Relaxed structures: LaScO3/PbZr0.25Ti0.75O3 on BiScO3(001)

Each layer is strained to the substrate's lattice, and an alloy is one ordered cell. In a superlattice, the layers' middles were held while the interfaces relaxed.

A superlattice of the two layers (La11O72Pb13Sc11Ti10Zr3), relaxed in r2SCAN:
120
Lattice="5.697 0 0 0 5.697 0 -0.0711 0.0001 48.0501" pbc="T T T"
Ti 2.8 2.781 0.049
Sc 0.013 5.622 0.044
O 4.096 1.373 0.419
O 4.358 4.12 0.454
La 5.651 2.655 2.015
O 2.381 2.956 2.012
La 2.866 5.494 2.012
O 0.48 0.152 2.057
O 3.997 1.152 3.662
O 4.541 3.998 3.663
Sc 5.678 0.008 4.074
Sc 2.864 2.849 4.073
O 1.693 4.546 4.448
O 1.158 1.701 4.473
La 2.789 0.224 6.095
O 3.395 2.683 6.103
La 0.056 3.073 6.099
O 5.146 5.53 6.108
O 1.171 1.683 7.716
O 1.678 4.532 7.716
Sc 0 0 8.14
Sc 2.849 2.849 8.14
O 4.019 1.165 8.563
O 4.526 4.014 8.563
O 0.551 0.165 10.175
La 5.641 2.625 10.175
O 2.297 3.014 10.175
La 2.905 5.473 10.175
O 4.019 1.165 11.786
O 4.526 4.014 11.786
Sc 0 0 12.21
Sc 2.849 2.849 12.21
O 1.171 1.683 12.633
O 1.678 4.532 12.633
La 2.792 0.224 14.245
O 3.4 2.683 14.245
La 0.056 3.072 14.245
O 5.146 5.532 14.245
O 1.17 1.682 15.844
O 1.676 4.53 15.853
Sc -0.006 0.002 16.264
Sc 2.851 2.843 16.267
O 4.014 1.16 16.686
O 4.522 4.016 16.696
O 0.543 0.167 18.283
La 5.645 2.63 18.309
O 2.312 2.999 18.291
La 2.894 5.458 18.295
O 4.011 1.173 19.901
O 4.518 4.004 19.952
Sc 0.006 0 20.29
Sc 2.821 2.823 20.312
O 1.646 4.505 20.635
O 1.081 1.755 20.66
Pb 2.808 0.118 22.26
La 0.042 3.06 22.311
O 5.317 5.539 22.347
O 3.279 2.847 22.418
O 1.305 1.627 24.033
O 1.524 4.294 24.077
Zr -0.005 0.11 24.347
Ti 2.906 2.95 24.296
O 4.092 1.356 24.549
O 4.366 4.085 24.549
Pb 2.872 0.32 26.401
O 2.605 2.74 26.363
Pb 0.03 3.093 26.407
O 0.205 5.551 26.41
O 4.252 1.337 28.152
O 4.261 4.184 28.156
Ti -0.013 0.159 28.309
Ti 2.851 3.028 28.299
O 1.403 1.336 28.462
O 1.406 4.175 28.47
Pb 2.815 0.262 30.243
Pb 0.032 3.048 30.239
O 5.449 5.57 30.193
O 3.055 2.737 30.258
O 1.447 1.47 32.044
O 1.447 4.228 32.044
Zr -0.027 0 32.256
Ti 2.821 2.849 32.256
O 4.196 1.47 32.467
O 4.196 4.228 32.467
O 0.225 0 34.313
Pb 2.849 0 34.285
O 2.576 2.849 34.26
Pb 5.595 2.849 34.29
O 4.235 1.426 36.015
O 4.235 4.271 36.015
Ti -0.038 0 36.204
Ti 2.81 2.849 36.204
O 1.386 1.426 36.394
O 1.386 4.271 36.394
Pb 2.771 0 38.123
O 5.395 0 38.095
Pb 0.026 2.849 38.119
O 3.045 2.848 38.149
O 1.439 1.492 39.969
O 1.4 4.243 39.963
Ti 2.835 2.794 40.12
Zr -0.051 5.652 40.165
O 4.244 1.577 40.305
O 4.094 4.335 40.311
O 0.128 0.166 42.235
Pb -0.014 2.608 42.212
O 2.598 2.973 42.178
Pb 2.8 5.388 42.186
O 4.225 1.543 44
O 4.208 4.369 44.001
Ti 2.808 2.692 44.117
Ti 5.623 5.543 44.161
O 1.36 1.564 44.266
O 1.377 4.389 44.271
O 5.45 0.173 46.033
Pb -0.053 2.588 46.044
O 3.002 2.966 46.124
Pb 2.736 5.409 46.07
O 1.239 1.668 47.949
O 1.601 4.433 47.965
